Relaxed surfaces of Pt3GaB (R32)

Miller indices refer to the conventional cell with roughly a = 5.6 Å, c = 16.4 Å. A slab's termination, or an adsorbate's site, needn't be the most stable one. Unless it was free, the lattice is the bulk crystal's, which may come from another functional.

A (0001) slab (4 B, 4 Ga and 12 Pt atoms), relaxed in RPBE:
20
Lattice="5.6608 0 0 -2.8304 4.9024 0 0 0 23.4042" pbc="T T F"
Ga 0 0 7.014
Pt 1.324 2.297 7.397
Pt -1.503 2.607 7.397
Pt 0.179 4.9 7.397
B 2.83 1.634 8.805
B 0 3.268 8.83
Pt 3.057 0.001 10.344
Pt 1.303 2.255 10.344
Pt 4.131 2.646 10.344
Ga 0 0 10.829
Ga 0 3.268 12.575
Pt 4.131 0.622 13.06
Pt 1.303 1.014 13.06
Pt 3.057 3.267 13.06
B 0 0 14.575
B 2.83 1.634 14.599
Pt 4.158 0.661 16.007
Pt 1.324 0.971 16.007
Pt 3.01 3.27 16.007
Ga 0 3.268 16.39

A (0001) slab with CO added as an adsorbate (4 B, 1 C, 4 Ga, 1 O and 12 Pt atoms), relaxed in RPBE with the first 11 atoms held:
22
Lattice="5.6608 0 0 -2.8304 4.9024 0 0 0 23.4042" pbc="T T F"
Ga 0 0 5.764
Pt 1.324 2.297 6.147
Pt -1.503 2.607 6.147
Pt 0.179 4.9 6.147
B 2.83 1.634 7.555
B 0 3.268 7.58
Pt 3.057 0.001 9.094
Pt 1.303 2.255 9.094
Pt 4.131 2.646 9.094
Ga 0 0 9.579
Ga 0 3.268 11.325
Pt 1.236 0.999 11.765
Pt 3.042 3.233 11.764
Pt 4.081 0.588 12.06
B 2.68 1.593 13.268
B 2.84 4.776 13.281
Pt 1.477 0.489 14.682
Pt 2.554 3.141 14.681
Pt 4.293 0.864 14.931
Ga -0.009 3.203 14.964
C 4.213 1.008 16.818
O 4.188 1.05 17.973

A (0001) slab with CO added as an adsorbate (4 B, 1 C, 4 Ga, 1 O and 12 Pt atoms), relaxed in RPBE with the first 11 atoms held:
22
Lattice="5.6608 0 0 -2.8304 4.9024 0 0 0 23.4042" pbc="T T F"
Ga 0 0 5.764
Pt 1.324 2.297 6.147
Pt -1.503 2.607 6.147
Pt 0.179 4.9 6.147
B 2.83 1.634 7.555
B 0 3.268 7.58
Pt 3.057 0.001 9.094
Pt 1.303 2.255 9.094
Pt 4.131 2.646 9.094
Ga 0 0 9.579
Ga 0 3.268 11.325
Pt 1.274 1.049 11.733
Pt 4.097 0.542 11.875
Pt 3.135 3.227 11.859
B 0.041 0.003 13.203
B 2.841 1.593 13.302
Pt 1.295 1.024 14.633
Pt 3.017 3.273 14.738
Pt 4.093 0.422 14.767
Ga -0.153 3.108 14.927
C 2.153 4.387 16.385
O 2.195 4.351 17.557

A (0001) slab (4 B, 4 Ga and 12 Pt atoms), relaxed in RPBE with the first 11 atoms held:
20
Lattice="5.6608 0 0 -2.8304 4.9024 0 0 0 23.4042" pbc="T T F"
Ga 0 0 5.764
Pt 1.324 2.297 6.147
Pt -1.503 2.607 6.147
Pt 0.179 4.9 6.147
B 2.83 1.634 7.555
B 0 3.268 7.58
Pt 3.057 0.001 9.094
Pt 1.303 2.255 9.094
Pt 4.131 2.646 9.094
Ga 0 0 9.579
Ga 0 3.268 11.325
Pt 4.129 0.623 11.817
Pt 1.3 1.012 11.819
Pt 3.052 3.268 11.817
B 2.832 1.63 13.345
B -2.829 4.899 13.322
Pt 1.519 0.634 14.746
Pt 4.353 0.987 14.746
Pt 2.63 3.264 14.746
Ga 0.003 3.262 15.14
